Relaxed structures from a DFT study of these cases:
- an O vacancy with 2 Al in place of 2 Hf beside it near the interface of amorphous HfO2 on amorphous In2O3
- an O vacancy near the interface of amorphous HfO2 on amorphous In2O3

They can include metastable forms and reference structures, such as a clean host or a free molecule. Learned potentials proposed many of the starting structures, and made any amorphous part.

A periodic cell (Al2Hf38In52O157), relaxed in r2SCAN:
249
Lattice="11 0 0 0 11 0 0 0 26.2338" pbc="T T T"
O 7.722 3.807 0.031
O 10.828 9.554 0.02
Hf 7.684 8.161 0.221
Hf 5.816 5.395 0.325
O 9.507 7.225 0.281
O 5.742 9.434 0.333
O 10.973 4.618 0.42
In 1.875 5.671 0.405
O 4.054 6.342 0.386
In 9.732 0.282 0.621
O 0.975 0.885 0.565
O 7.645 0.993 0.711
O 2.704 3.703 0.963
O 2.695 9.739 1.09
In 4.05 8.203 1.263
In 5.678 0.322 1.435
In 0.726 2.945 1.41
O 3.737 1.298 1.594
O 6.729 6.949 1.558
O 8.594 9.455 1.622
In 10.799 8.309 1.838
O 9.853 2.019 1.908
O 1.69 7.244 1.95
In 7.867 2.874 2.078
O 5.578 4.55 2.12
In 2.081 0.188 2.459
O 6.068 1.983 2.683
In 4.176 3.056 2.722
O 0.992 4.767 2.907
O 0.22 10.135 3.051
O 8.194 4.663 3.186
O 1.326 1.978 3.283
O 4.338 7.464 3.281
In 7.532 9.245 3.343
O 5.641 10.194 3.302
In 6.397 5.977 3.456
In 10.126 5.338 3.597
In 2.38 6.399 3.723
O 10.074 7.456 3.667
In 10.261 1.45 3.943
O 8.226 1.962 4.109
O 3.489 4.518 4.17
O 7.182 7.604 4.446
O 2.696 10.553 4.485
In 6.326 0.941 4.616
O 4.318 2.01 4.671
In 1.561 3.607 4.671
O 10.408 3.434 4.798
In 4.273 9.032 4.773
In 0.818 9.566 5.021
O 7.92 10.422 4.986
O 2.286 8.012 5.179
In 8.226 3.649 5.416
O 6.362 5.051 5.413
O 1.264 5.596 5.544
In 8.953 7.544 5.611
O 10.733 0.447 5.684
O 9.219 5.522 5.657
In 4.777 3.715 5.84
In 3.207 0.846 6.146
O 6.674 2.434 6.225
O 5.116 10.703 6.167
O 1.835 2.521 6.42
O 10.395 8.859 6.451
O 4.636 7.924 6.583
In 9.026 10.529 6.694
In 2.62 6.706 6.929
In 10.742 4.907 6.963
O 4.166 5.204 7.246
In 6.008 6.346 7.163
O 7.597 7.885 7.173
In 0.338 1.571 7.536
O 4.214 2.325 7.481
O 9.671 3.085 7.464
O 1.9 10.854 7.603
In 5.735 9.342 7.844
In 6.026 1.378 7.889
O 1.553 4.944 8.088
O 7.423 10.767 8.087
O 10.058 6.363 8.33
O 10.155 0.074 8.413
O 1.678 7.639 8.505
In 2.966 3.576 8.569
O 7.287 5.14 8.582
In 0.409 9.255 8.581
O 4.731 10.95 9.011
In 8.268 7.145 9.077
O 5.943 7.66 9.089
O 1.525 2.101 9.362
In 8.758 3.509 9.357
In 2.694 0.29 9.612
O 6.655 2.368 9.624
In 0.723 5.999 9.659
O 9.561 8.847 9.676
In 8.623 10.785 10.023
O 10.491 4.313 10.12
O 4.096 4.131 10.17
In 6.079 4.461 10.177
O 1.406 9.893 10.419
O 9.328 1.761 10.625
In 5.583 0.861 10.882
O 6.666 10.042 10.874
In 0.394 2.723 11.117
In 5.681 7.998 11.148
O 7.897 7.28 11.181
O 3.585 7.389 11.211
O 7.863 4.273 11.312
O 3.603 1.097 11.36
O 0.441 7.097 11.374
O 1.725 4.667 11.481
O 5.735 5.881 11.717
In 9.685 8.229 11.759
In 3.678 5.351 11.923
In 2.008 8.521 11.881
O 8.99 10.215 12.138
In 8.326 2.587 12.417
O 6.708 1.255 12.56
In 0.168 5.407 12.745
O 0.985 1.485 12.782
In 7.584 5.857 12.823
O 10.269 3.574 12.876
In 3.06 2.177 13.104
O 4.51 3.635 13.129
O 5.868 8.673 13.185
O 0.243 8.933 13.238
In 7.129 10.311 13.219
O 9.473 6.728 13.362
O 3.143 8.892 13.614
In 10.346 10.783 13.6
O 9.26 1.53 14.01
O 3.989 6.023 14.069
O 7.296 3.647 14.165
O 1.679 3.779 14.17
O 0.836 6.338 14.494
O 3.683 0.869 14.613
Hf 0.167 2.551 14.609
O 6.535 6.186 14.636
Hf 4.658 7.959 14.719
Hf 5.434 4.34 14.81
In 2.236 10.284 14.819
O 9.048 9.36 14.881
Hf 10.453 7.789 15.004
O 6.963 0.311 15.223
O 0.554 0.453 15.179
Hf 2.45 5.428 15.319
Hf 7.96 2.244 15.572
O 9.743 3.625 15.618
O 1.06 8.696 15.81
O 3.651 3.844 15.895
O 6.233 8.49 15.882
O 3.819 9.652 16.132
Hf 4.96 0.552 16.201
O 5.926 2.563 16.208
O 9.22 6.519 16.246
O 3.354 7.071 16.293
O 9.229 0.98 16.569
O 0.975 2.369 16.58
Hf 8.243 10.198 16.636
Hf 7.101 6.97 16.74
O 5.752 5.314 16.761
O 1.628 4.948 17.078
Hf 9.38 4.729 17.24
O 8.052 3.202 17.432
Hf 2.388 8.489 17.354
O 10.234 9.836 17.374
Hf 0.116 0.721 17.504
O 3.724 1.15 17.635
Hf 2.619 3.098 17.563
O 6.103 10.56 17.575
O 8.208 8.465 17.72
O 1.671 10.417 17.925
Hf 6.284 3.967 18.029
O 0.816 7.277 18.172
O 7.751 5.515 18.323
O 4.416 3.418 18.537
Al 1.141 5.577 18.64
O 6.154 7.566 18.678
O 10.635 4.609 18.754
O 8.218 10.68 18.816
Hf 10.154 8.525 18.947
O 1.626 1.806 19.041
O 10.139 1.661 19.081
Hf 6.598 9.524 19.149
O 3.14 8.806 19.24
Hf 2.943 0.146 19.366
O 2.156 4.29 19.451
O 8.848 7.402 19.96
O 6.005 4.561 20.106
Hf 0.232 3.088 20.16
Hf 7.014 6.485 20.226
O 4.838 10.234 20.247
O 10.42 10.039 20.259
Hf 8.926 0.669 20.41
Hf 4.113 3.628 20.497
O 7.149 1.879 20.62
O 0.287 7.643 20.598
O 3.87 1.633 20.672
Al 4.022 8.547 20.767
O 7.202 10.268 21.093
O 8.408 5.17 21.158
O 5.397 7.494 21.157
O 1.918 10.845 21.167
O 0.083 4.878 21.322
O 9.575 2.542 21.375
Hf 5.684 0.752 21.618
Hf 0.781 9.2 21.732
Hf 7.414 3.596 21.817
Hf 9.872 6.565 21.768
O 1.2 2.563 21.894
O 3.17 4.718 21.884
O 2.752 8.335 21.974
O 7.77 7.567 22.114
O 5.35 2.908 22.207
O 9.289 0.192 22.405
O 9.957 8.588 22.672
O 4.216 0.018 22.794
Hf 2.444 1.132 22.817
O 6.305 5.089 22.843
Hf 1.296 4.519 22.938
Hf 8.091 9.592 22.885
O 0.764 6.609 23.034
Hf 10.178 1.853 23.306
Hf 6.231 7.063 23.31
O 6.744 0.542 23.501
Hf 4.39 4.482 23.536
O 8.155 3.063 23.597
O 4.355 6.57 23.628
O 6.133 9.063 23.629
O 0.765 0.69 23.782
O 3 2.877 23.791
O 1.094 9.144 23.829
O 9.409 6.265 23.916
Hf 2.515 7.416 23.884
O 10.847 3.645 24.036
O 2.479 5.294 24.467
Hf 4.933 10.379 24.599
Hf 10.428 7.922 24.68
O 8.553 9.079 24.819
O 3.062 0.517 24.89
O 3.465 8.973 24.935
O 9.261 1.26 25.025
Hf 7.322 1.902 25.088
O 6.789 6.692 25.245
In 9.422 4.715 25.288
O 5.098 3.894 25.361
O 5.426 1.15 25.635
O 1.232 7.393 25.566
Hf 1.701 10.187 25.556
In 3.559 2.327 25.851

A periodic cell (Al2Hf38In52O157), relaxed in r2SCAN:
249
Lattice="11 0 0 0 11 0 0 0 26.2338" pbc="T T T"
O 10.872 9.526 -0.003
O 9.523 7.173 0.237
Hf 7.72 8.157 0.19
Hf 5.659 5.473 0.326
O 5.832 9.484 0.275
O 10.995 4.631 0.438
In 1.844 5.73 0.476
O 3.951 6.42 0.536
In 9.827 0.274 0.619
O 1.055 0.85 0.58
O 7.715 0.934 0.737
O 2.721 3.704 0.992
O 2.798 9.677 1.128
In 5.723 0.356 1.405
In 0.761 2.954 1.431
In 4.321 8.28 1.382
O 3.771 1.288 1.605
O 6.555 7.147 1.612
O 8.664 9.376 1.643
O 9.899 2.022 1.895
In 10.728 8.328 1.87
O 1.516 7.229 2.03
In 7.91 2.884 2.054
O 5.608 4.591 2.108
In 2.113 0.167 2.455
O 6.092 2.017 2.664
In 4.189 3.081 2.706
O 1.002 4.746 2.928
O 8.233 4.709 3.105
O 0.207 10.174 3.055
O 5.63 10.168 3.233
O 1.358 1.964 3.3
In 7.509 9.201 3.321
O 4.283 7.482 3.365
In 6.457 5.962 3.46
In 10.147 5.348 3.616
In 2.361 6.428 3.747
O 10.023 7.469 3.716
In 10.282 1.447 3.926
O 8.245 1.988 4.095
O 3.502 4.522 4.173
O 7.151 7.6 4.484
O 2.681 10.56 4.498
In 6.333 0.945 4.583
O 4.332 2.006 4.658
In 1.576 3.607 4.679
O 10.422 3.429 4.81
In 4.239 9.04 4.82
O 7.902 10.429 4.943
In 0.792 9.579 5.022
O 2.243 8.034 5.231
O 6.391 5.028 5.422
In 8.264 3.615 5.469
O 1.272 5.594 5.563
In 8.943 7.538 5.632
O 10.72 0.466 5.691
O 9.216 5.512 5.664
In 4.789 3.714 5.826
In 3.2 0.86 6.14
O 6.684 2.402 6.22
O 5.099 10.687 6.151
O 1.837 2.551 6.453
O 10.368 8.886 6.463
O 4.608 7.913 6.611
In 9 10.552 6.666
In 10.747 4.926 6.981
In 2.61 6.724 6.964
O 4.158 5.194 7.242
In 6 6.339 7.161
O 7.579 7.887 7.179
In 0.319 1.59 7.539
O 4.214 2.329 7.474
O 9.647 3.107 7.47
O 1.882 10.889 7.609
In 5.722 9.339 7.846
In 6.013 1.373 7.887
O 1.537 4.986 8.131
O 7.405 10.766 8.065
O 10.061 6.407 8.311
O 10.121 0.101 8.402
In 2.948 3.591 8.538
O 1.673 7.674 8.542
O 7.277 5.135 8.606
In 0.384 9.277 8.572
O 4.704 10.948 9.007
In 8.269 7.163 9.07
O 5.918 7.644 9.07
O 1.49 2.146 9.378
In 8.719 3.51 9.374
In 2.665 0.334 9.606
O 6.632 2.362 9.624
In 0.689 6.047 9.694
O 9.568 8.852 9.68
In 8.625 10.799 10.003
O 10.429 4.378 10.125
O 4.032 4.151 10.178
In 6.026 4.442 10.169
O 1.355 9.961 10.423
O 9.323 1.799 10.652
O 6.682 10.007 10.815
In 5.579 0.806 10.877
In 0.353 2.817 11.127
In 5.644 8.012 11.106
O 7.904 7.314 11.155
O 3.539 7.438 11.218
O 3.599 1.115 11.352
O 7.797 4.235 11.35
O 0.444 7.143 11.425
O 1.669 4.709 11.549
O 5.709 5.907 11.665
In 9.682 8.262 11.797
In 3.646 5.411 11.919
In 1.976 8.598 11.867
O 9.025 10.265 12.076
O 6.721 1.173 12.53
In 8.287 2.56 12.47
In 7.612 5.893 12.709
O 0.952 1.538 12.793
O 10.225 3.64 12.933
In 0.158 5.495 12.874
In 3.04 2.218 13.059
O 4.479 3.685 13.118
O 5.809 8.662 13.117
In 7.175 10.234 13.227
O 0.236 8.993 13.313
O 9.457 6.781 13.387
In 10.384 10.868 13.515
O 3.12 9.089 13.553
O 3.926 6.137 14.05
O 9.27 1.536 14.072
O 1.645 3.858 14.198
O 7.245 3.391 14.253
O 6.629 5.957 14.539
O 3.677 0.973 14.613
Hf 0.14 2.616 14.609
O 0.768 6.397 14.685
Hf 4.52 8.077 14.656
O 8.863 9.36 14.684
Hf 5.451 4.22 14.805
In 2.236 10.412 14.844
O 6.934 0.285 15.18
O 0.51 0.516 15.214
Hf 10.446 7.966 15.16
Hf 2.458 5.475 15.354
Hf 7.965 2.113 15.689
O 9.703 3.549 15.739
O 6.224 8.428 15.663
O 1.188 8.819 15.801
O 3.638 3.837 15.897
O 3.852 9.71 16.134
Hf 4.939 0.594 16.216
O 9.114 6.439 16.208
O 5.904 2.542 16.294
O 3.363 7.123 16.33
Hf 7.079 6.809 16.438
O 0.955 2.432 16.608
Hf 8.098 9.963 16.552
O 9.206 0.717 16.662
O 5.688 5.294 16.709
O 9.937 8.966 16.988
O 1.685 4.963 17.132
Hf 9.317 4.727 17.295
Hf 2.383 8.521 17.403
Hf 0.133 0.849 17.489
O 8.017 3.185 17.541
O 6.289 10.776 17.526
O 3.615 1.124 17.605
Hf 2.63 3.128 17.592
O 7.488 8.335 17.758
Hf 6.23 3.964 18.048
O 1.435 10.38 18.04
O 0.898 7.297 18.177
O 7.591 5.607 18.28
O 4.399 3.364 18.593
Al 1.146 5.603 18.672
O 10.627 4.644 18.764
O 8.555 10.272 18.839
O 1.581 1.846 19.035
Hf 10.157 8.586 19.016
O 10.104 1.686 19.056
Hf 6.568 9.672 19.142
O 3.153 8.893 19.327
Hf 2.922 0.16 19.436
O 2.169 4.341 19.51
O 5.611 7.948 19.467
O 8.906 7.347 19.873
O 4.929 10.719 19.947
O 6.004 4.563 20.101
Hf 0.219 3.102 20.196
Hf 7.015 6.499 20.223
O 10.556 10.063 20.331
Hf 8.968 0.617 20.415
O 7.202 1.863 20.578
Hf 4.075 3.679 20.556
O 0.309 7.594 20.577
Al 4.147 8.02 20.645
O 3.673 1.728 20.804
O 7.191 10.296 21.059
O 8.348 5.2 21.195
O 1.962 10.798 21.226
O 9.592 2.523 21.351
O 0.06 4.878 21.353
O 5.29 6.86 21.5
Hf 5.646 0.811 21.551
Hf 0.901 9.117 21.735
Hf 7.432 3.556 21.831
Hf 9.879 6.573 21.768
O 1.161 2.565 21.945
O 2.868 8.122 21.916
O 3.172 4.748 21.979
O 7.744 7.613 22.008
O 5.371 2.887 22.159
O 9.271 0.195 22.384
O 9.993 8.59 22.654
O 4.261 10.985 22.749
Hf 2.47 1.11 22.831
Hf 8.059 9.595 22.888
Hf 1.272 4.517 22.994
O 6.398 4.892 23.102
O 0.749 6.609 23.088
Hf 10.211 1.837 23.301
Hf 6.338 6.907 23.337
O 6.774 0.407 23.52
O 8.189 2.891 23.535
Hf 4.407 4.429 23.625
O 6.156 8.927 23.64
O 0.785 0.673 23.781
O 3.02 2.842 23.834
O 1.201 9.116 23.788
O 9.354 6.285 23.877
Hf 2.623 7.363 23.909
O 4.494 6.465 23.992
O 10.801 3.657 24.064
O 2.454 5.276 24.512
Hf 5.012 10.359 24.548
Hf 10.482 7.919 24.643
O 8.584 9.062 24.8
O 3.109 0.45 24.882
O 3.542 8.937 24.901
O 9.327 1.179 25.021
Hf 7.405 1.833 25.101
In 9.42 4.789 25.342
O 6.885 6.607 25.347
O 5.014 3.895 25.488
O 5.47 1.158 25.608
O 1.303 7.45 25.562
Hf 1.8 10.072 25.587
In 3.536 2.263 25.888
O 7.808 3.688 26.211

A periodic cell (Al2Hf38In52O157), relaxed in r2SCAN:
249
Lattice="11 0 0 0 11 0 0 0 26.2338" pbc="T T T"
Hf 7.719 8.176 0.201
Hf 5.602 5.482 0.323
O 9.527 7.184 0.256
O 5.841 9.5 0.271
O 0.007 4.63 0.423
In 1.832 5.749 0.5
In 9.842 0.282 0.626
O 1.062 0.847 0.591
O 3.92 6.451 0.573
O 7.722 0.926 0.752
O 2.722 3.707 1.009
O 2.807 9.671 1.136
In 5.724 0.364 1.409
In 0.765 2.959 1.442
In 4.355 8.301 1.427
O 3.771 1.284 1.615
O 6.525 7.202 1.642
O 8.662 9.376 1.659
O 9.903 2.032 1.897
In 10.709 8.333 1.885
In 7.912 2.884 2.054
O 5.597 4.606 2.104
O 1.484 7.229 2.057
In 2.114 0.16 2.458
O 6.09 2.027 2.667
In 4.186 3.083 2.706
O 0.995 4.74 2.926
O 8.237 4.719 3.084
O 0.198 10.178 3.058
O 5.619 10.157 3.225
O 1.358 1.957 3.307
In 7.493 9.178 3.328
O 4.271 7.478 3.397
In 6.463 5.957 3.462
In 10.145 5.351 3.628
O 10.007 7.472 3.736
In 2.357 6.426 3.757
In 10.282 1.441 3.924
O 8.244 1.984 4.092
O 3.497 4.513 4.179
O 7.139 7.588 4.508
O 2.672 10.548 4.503
In 6.329 0.935 4.58
O 4.332 1.99 4.657
In 1.573 3.6 4.679
O 10.419 3.424 4.81
In 4.23 9.032 4.848
O 7.889 10.422 4.943
In 0.78 9.569 5.023
O 2.233 8.03 5.247
O 6.39 5.008 5.42
In 8.263 3.596 5.479
O 1.259 5.59 5.554
O 10.711 0.455 5.688
O 9.204 5.497 5.669
In 8.934 7.525 5.654
In 4.789 3.696 5.824
In 3.197 0.848 6.14
O 6.684 2.379 6.223
O 5.092 10.668 6.165
O 1.835 2.533 6.445
O 10.359 8.88 6.469
O 4.596 7.894 6.638
In 8.989 10.543 6.664
In 10.74 4.909 6.979
In 2.608 6.713 6.961
O 4.155 5.174 7.239
In 5.993 6.318 7.165
O 7.559 7.873 7.192
In 0.322 1.567 7.527
O 4.211 2.313 7.473
O 9.641 3.081 7.451
O 1.877 10.868 7.614
In 6.003 1.346 7.883
In 5.713 9.303 7.887
O 1.547 4.975 8.106
O 7.397 10.741 8.075
O 10.063 6.421 8.286
O 10.117 0.087 8.399
In 2.965 3.591 8.539
O 1.684 7.676 8.543
O 7.277 5.111 8.589
In 0.376 9.265 8.573
O 4.701 10.927 9.013
In 8.255 7.13 9.071
O 5.915 7.608 9.114
O 1.512 2.13 9.355
In 8.716 3.467 9.351
In 2.665 0.308 9.61
O 6.644 2.335 9.616
In 0.702 6.047 9.662
O 9.545 8.842 9.667
In 8.597 10.774 9.995
O 10.437 4.363 10.056
O 4.058 4.137 10.18
In 6.047 4.433 10.175
O 1.347 9.947 10.451
O 9.344 1.751 10.633
O 6.661 9.961 10.829
In 5.589 0.774 10.877
In 0.385 2.818 11.065
O 7.899 7.267 11.161
In 5.68 7.993 11.185
O 3.613 1.103 11.344
O 7.84 4.214 11.304
O 3.575 7.42 11.259
O 0.435 7.151 11.381
O 1.689 4.73 11.461
O 5.734 5.872 11.711
In 9.661 8.241 11.759
In 3.666 5.387 11.932
In 1.992 8.564 11.884
O 8.989 10.232 12.088
In 8.314 2.537 12.437
O 6.739 1.163 12.515
O 0.992 1.49 12.709
In 7.644 5.821 12.728
O 10.3 3.573 12.834
In 0.142 5.455 12.764
In 3.101 2.208 13.049
O 4.495 3.703 13.135
O 5.819 8.682 13.246
In 10.518 10.974 13.244
O 0.191 9.013 13.253
In 7.192 10.262 13.315
O 9.476 6.755 13.354
O 3.084 9.013 13.613
O 9.301 1.516 14.03
O 7.249 3.523 14.134
O 1.734 3.776 14.104
O 4.031 6.103 14.126
O 0.818 6.457 14.462
O 3.659 0.971 14.623
Hf 0.25 2.537 14.576
O 6.769 6.034 14.591
Hf 5.455 4.37 14.811
Hf 4.531 8.08 14.782
O 8.768 9.26 14.812
In 2.252 10.357 14.92
Hf 10.464 7.998 15.009
O 0.483 0.431 15.122
O 6.912 0.384 15.192
Hf 2.392 5.514 15.314
O 9.832 3.612 15.473
Hf 8.021 2.349 15.631
O 1.106 8.77 15.824
O 6.136 8.356 15.949
O 3.592 3.981 15.97
Hf 4.926 0.679 16.224
O 3.857 9.736 16.161
O 5.995 2.66 16.31
O 9.361 6.575 16.274
O 3.199 7.104 16.337
Hf 7.224 6.828 16.503
Hf 8.078 10.149 16.573
O 9.098 0.952 16.672
O 0.942 2.256 16.659
O 5.707 5.374 16.663
O 1.144 4.824 16.792
Hf 10.05 4.827 17.016
O 10.111 9.642 17.11
O 8.223 3.657 17.312
Hf 0.005 0.578 17.375
Hf 2.23 8.399 17.545
O 6.199 10.73 17.496
O 3.62 1.301 17.595
Hf 2.51 3.341 17.598
O 7.896 8.423 17.782
Hf 6.327 4.095 18.017
O 1.624 10.418 18.114
O 0.588 7.292 18.209
O 7.329 5.882 18.382
O 4.398 3.546 18.525
O 10.609 4.658 18.935
Hf 9.919 8.572 18.875
O 8.385 10.485 18.871
O 10.296 1.501 19.099
O 1.771 2.165 19.221
Hf 6.494 9.746 19.193
O 3.122 8.205 19.304
Hf 2.919 0.464 19.403
O 2.273 4.749 19.382
Al 0.864 5.927 19.584
O 5.725 7.995 19.621
O 4.837 10.776 19.904
O 8.937 7.283 20.007
Hf 0.181 3.087 20.2
O 6.083 4.468 20.16
Hf 7.026 6.462 20.29
O 10.493 9.876 20.261
Hf 8.956 0.64 20.431
Hf 4.076 3.796 20.477
O 7.197 1.839 20.591
O 0.442 7.375 20.648
Al 4.143 7.787 20.682
O 3.727 1.833 20.858
O 7.104 10.299 21.111
O 1.945 10.798 21.171
O 9.558 2.541 21.326
O 0.238 4.952 21.275
O 8.379 5.183 21.318
O 5.27 6.669 21.535
Hf 5.604 0.843 21.573
Hf 0.928 9.075 21.675
Hf 7.417 3.534 21.854
Hf 9.829 6.575 21.878
O 1.092 2.548 21.999
O 3.15 4.73 21.998
O 2.887 8.073 21.968
O 7.724 7.634 22.082
O 5.394 2.882 22.247
O 9.293 0.169 22.37
O 10.019 8.565 22.629
Hf 2.438 1.097 22.847
O 4.237 10.982 22.751
Hf 8.024 9.594 22.9
Hf 1.293 4.493 23.059
O 6.44 4.859 23.2
O 0.688 6.545 23.218
Hf 10.201 1.83 23.302
Hf 6.358 6.87 23.397
O 6.766 0.38 23.548
O 8.195 2.821 23.53
Hf 4.429 4.391 23.618
O 6.134 8.899 23.674
O 1.208 9.109 23.744
O 0.775 0.664 23.821
O 2.978 2.837 23.849
O 9.278 6.315 23.93
Hf 2.637 7.352 23.941
O 10.733 3.686 24.037
O 4.508 6.432 24.044
O 2.459 5.264 24.553
Hf 5.009 10.357 24.555
Hf 10.493 7.927 24.659
O 8.589 9.061 24.801
O 3.103 0.438 24.889
O 3.546 8.928 24.906
O 9.335 1.162 25.029
Hf 7.408 1.817 25.114
In 9.401 4.803 25.372
O 6.884 6.601 25.402
O 4.98 3.89 25.508
O 5.463 1.164 25.616
O 1.325 7.508 25.593
Hf 1.803 10.044 25.589
In 3.517 2.252 25.901
O 7.813 3.666 26.209
O 10.869 9.53 26.229

A periodic cell (Al2Hf38In52O157), relaxed in r2SCAN:
249
Lattice="11 0 0 0 11 0 0 0 26.2338" pbc="T T T"
O 7.8 3.71 0.013
O 9.589 7.116 0.204
Hf 7.786 8.076 0.173
Hf 5.814 5.36 0.338
O 5.835 9.39 0.315
In 1.93 5.677 0.414
O 0.05 4.615 0.456
O 4.082 6.316 0.477
In 9.845 0.243 0.615
O 1.039 0.826 0.593
O 7.72 0.922 0.739
O 2.763 3.659 0.994
O 2.769 9.656 1.081
In 4.212 8.201 1.294
In 5.739 0.288 1.426
In 0.787 2.924 1.431
O 3.792 1.238 1.609
O 6.758 6.963 1.569
O 8.686 9.348 1.605
In 10.801 8.271 1.828
O 9.909 2.002 1.899
O 1.642 7.193 1.962
In 7.915 2.832 2.08
O 5.646 4.515 2.136
In 2.115 0.135 2.432
O 6.105 1.951 2.685
In 4.205 3.029 2.719
O 1.029 4.735 2.944
O 0.238 10.114 3.034
O 8.249 4.634 3.18
O 1.381 1.942 3.303
O 4.344 7.45 3.305
In 7.565 9.183 3.306
O 5.675 10.142 3.276
In 6.475 5.932 3.462
In 10.168 5.324 3.63
In 2.402 6.382 3.725
O 10.077 7.444 3.689
In 10.307 1.434 3.93
O 8.265 1.93 4.115
O 3.521 4.497 4.176
O 7.195 7.578 4.46
O 2.705 10.53 4.491
In 6.351 0.906 4.606
O 4.341 1.985 4.674
In 1.589 3.59 4.689
O 10.437 3.406 4.812
In 4.278 9.014 4.782
In 0.814 9.54 5.002
O 7.926 10.376 4.96
O 2.28 7.993 5.187
In 8.274 3.605 5.442
O 6.396 5.025 5.432
O 1.28 5.574 5.578
In 8.959 7.526 5.638
O 10.751 0.439 5.685
O 9.237 5.503 5.673
In 4.802 3.699 5.835
In 3.208 0.839 6.141
O 6.696 2.396 6.223
O 5.116 10.683 6.171
O 1.85 2.538 6.461
O 10.393 8.867 6.455
O 4.622 7.907 6.598
In 9.022 10.54 6.667
In 10.752 4.924 7.008
In 2.612 6.714 6.957
O 4.162 5.187 7.246
In 6.005 6.333 7.162
O 7.58 7.879 7.183
In 0.327 1.587 7.537
O 4.217 2.324 7.484
O 9.651 3.098 7.465
O 1.89 10.884 7.621
In 6.016 1.367 7.889
In 5.723 9.329 7.853
O 7.415 10.762 8.078
O 1.546 4.999 8.154
O 10.066 6.443 8.307
O 10.13 0.095 8.401
In 2.958 3.597 8.544
O 1.69 7.684 8.542
O 7.267 5.143 8.612
In 0.384 9.273 8.577
O 4.706 10.946 9.019
In 8.261 7.163 9.085
O 5.916 7.647 9.1
O 1.49 2.157 9.383
In 8.694 3.507 9.354
In 2.659 0.339 9.609
O 6.619 2.373 9.629
In 0.683 6.072 9.705
O 9.557 8.858 9.69
In 8.613 10.805 9.992
O 10.414 4.395 10.064
O 4.022 4.177 10.198
In 6.014 4.476 10.188
O 1.339 9.975 10.439
O 9.313 1.808 10.65
In 5.568 0.807 10.877
O 6.662 10.001 10.859
In 0.335 2.881 11.108
O 7.889 7.307 11.18
In 5.652 8.011 11.157
O 7.799 4.271 11.324
O 3.539 7.444 11.258
O 3.587 1.104 11.364
O 0.434 7.156 11.446
O 1.647 4.717 11.574
O 5.699 5.904 11.736
In 9.658 8.277 11.807
In 1.963 8.608 11.88
In 3.621 5.429 11.955
O 9.003 10.299 12.062
In 8.247 2.597 12.445
O 6.693 1.199 12.538
O 0.937 1.61 12.773
In 7.618 5.881 12.763
O 10.185 3.677 12.914
In 0.164 5.515 12.934
In 3.014 2.232 13.039
O 4.384 3.725 13.147
O 5.799 8.678 13.192
In 7.162 10.263 13.236
In 10.443 0.027 13.331
O 0.166 9.076 13.288
O 9.451 6.813 13.413
O 3.095 9.124 13.556
O 9.208 1.589 14.052
O 7.147 3.535 14.185
O 3.934 6.132 14.157
O 1.506 3.982 14.289
O 6.654 6.066 14.606
O 3.597 1.07 14.662
Hf 0.058 2.693 14.665
O 0.754 6.529 14.681
Hf 4.488 8.131 14.715
O 8.712 9.344 14.686
Hf 5.333 4.362 14.825
In 2.207 10.489 14.815
O 0.439 0.586 15.149
Hf 10.415 8.072 15.125
O 6.825 0.38 15.2
Hf 2.369 5.567 15.484
Hf 7.854 2.262 15.634
O 9.623 3.667 15.713
O 1.154 8.921 15.713
O 6.13 8.491 15.847
O 3.518 3.928 15.961
O 3.804 9.784 16.102
Hf 4.874 0.64 16.256
O 5.826 2.652 16.275
O 9.161 6.569 16.295
O 3.297 7.219 16.348
Hf 7.063 6.88 16.482
Hf 8.026 10.107 16.489
O 9.041 0.884 16.612
O 0.822 2.412 16.723
O 5.612 5.396 16.719
O 10.041 9.486 16.904
Hf 9.297 4.8 17.34
O 1.583 5.131 17.294
Hf 10.947 0.674 17.353
Hf 2.253 8.591 17.373
O 7.952 3.268 17.515
O 6.194 10.739 17.595
O 3.691 1.131 17.732
Hf 2.458 3.266 17.686
O 7.831 8.414 17.72
O 1.503 10.514 17.948
Hf 6.149 4.038 18.022
O 0.636 7.451 17.98
O 7.546 5.653 18.27
O 4.292 3.492 18.568
Hf 9.929 8.552 18.785
O 8.524 10.395 18.815
O 10.53 4.686 18.866
Al 0.959 5.857 18.959
O 10.235 1.564 19.074
Hf 6.625 9.589 19.127
O 1.764 1.952 19.235
O 5.713 7.813 19.181
O 3.014 8.862 19.265
Hf 2.9 0.155 19.429
O 2.03 4.408 19.594
O 8.828 7.34 19.906
O 5.961 4.509 20.12
Hf 0.263 3.07 20.204
O 10.608 9.79 20.166
O 4.864 10.195 20.238
Hf 6.971 6.46 20.277
Hf 8.99 0.599 20.424
O 0.42 7.135 20.384
Hf 4.058 3.563 20.546
Al 4.245 8.324 20.545
O 7.205 1.754 20.595
O 3.899 1.557 20.723
O 8.371 5.09 21.104
O 7.264 10.198 21.058
O 1.909 10.732 21.236
O 9.586 2.445 21.36
O 5.369 7.165 21.434
O 0.022 4.71 21.492
Hf 0.974 8.888 21.543
Hf 5.694 0.669 21.626
Hf 9.882 6.418 21.718
Hf 7.442 3.487 21.812
O 2.914 8.113 21.822
O 1.17 2.447 21.991
O 3.196 4.64 21.983
O 7.819 7.467 22.093
O 5.393 2.816 22.202
O 9.388 0.071 22.351
O 10.083 8.434 22.507
Hf 8.175 9.47 22.834
O 4.252 10.931 22.809
Hf 2.432 0.985 22.882
Hf 1.318 4.4 23.042
O 6.392 4.932 22.951
O 0.854 6.558 23.015
Hf 10.226 1.771 23.316
Hf 6.29 6.934 23.336
O 6.786 0.429 23.491
O 8.207 2.905 23.557
Hf 4.459 4.344 23.594
O 6.247 8.944 23.658
O 1.228 9.079 23.663
O 3.03 2.766 23.831
Hf 2.643 7.324 23.816
O 0.789 0.616 23.915
O 9.498 6.166 23.865
O 4.463 6.397 23.863
O 10.862 3.536 24.141
O 2.482 5.216 24.531
Hf 10.548 7.833 24.567
Hf 5.029 10.302 24.582
O 8.687 8.955 24.731
O 3.126 0.394 24.922
O 3.567 8.875 24.875
O 9.291 1.113 25.004
Hf 7.392 1.812 25.096
O 6.909 6.569 25.288
O 5.108 3.812 25.444
In 9.475 4.719 25.361
O 1.36 7.44 25.511
Hf 1.775 10.015 25.517
O 5.489 1.083 25.627
In 3.565 2.218 25.887
O 10.889 9.482 26.21
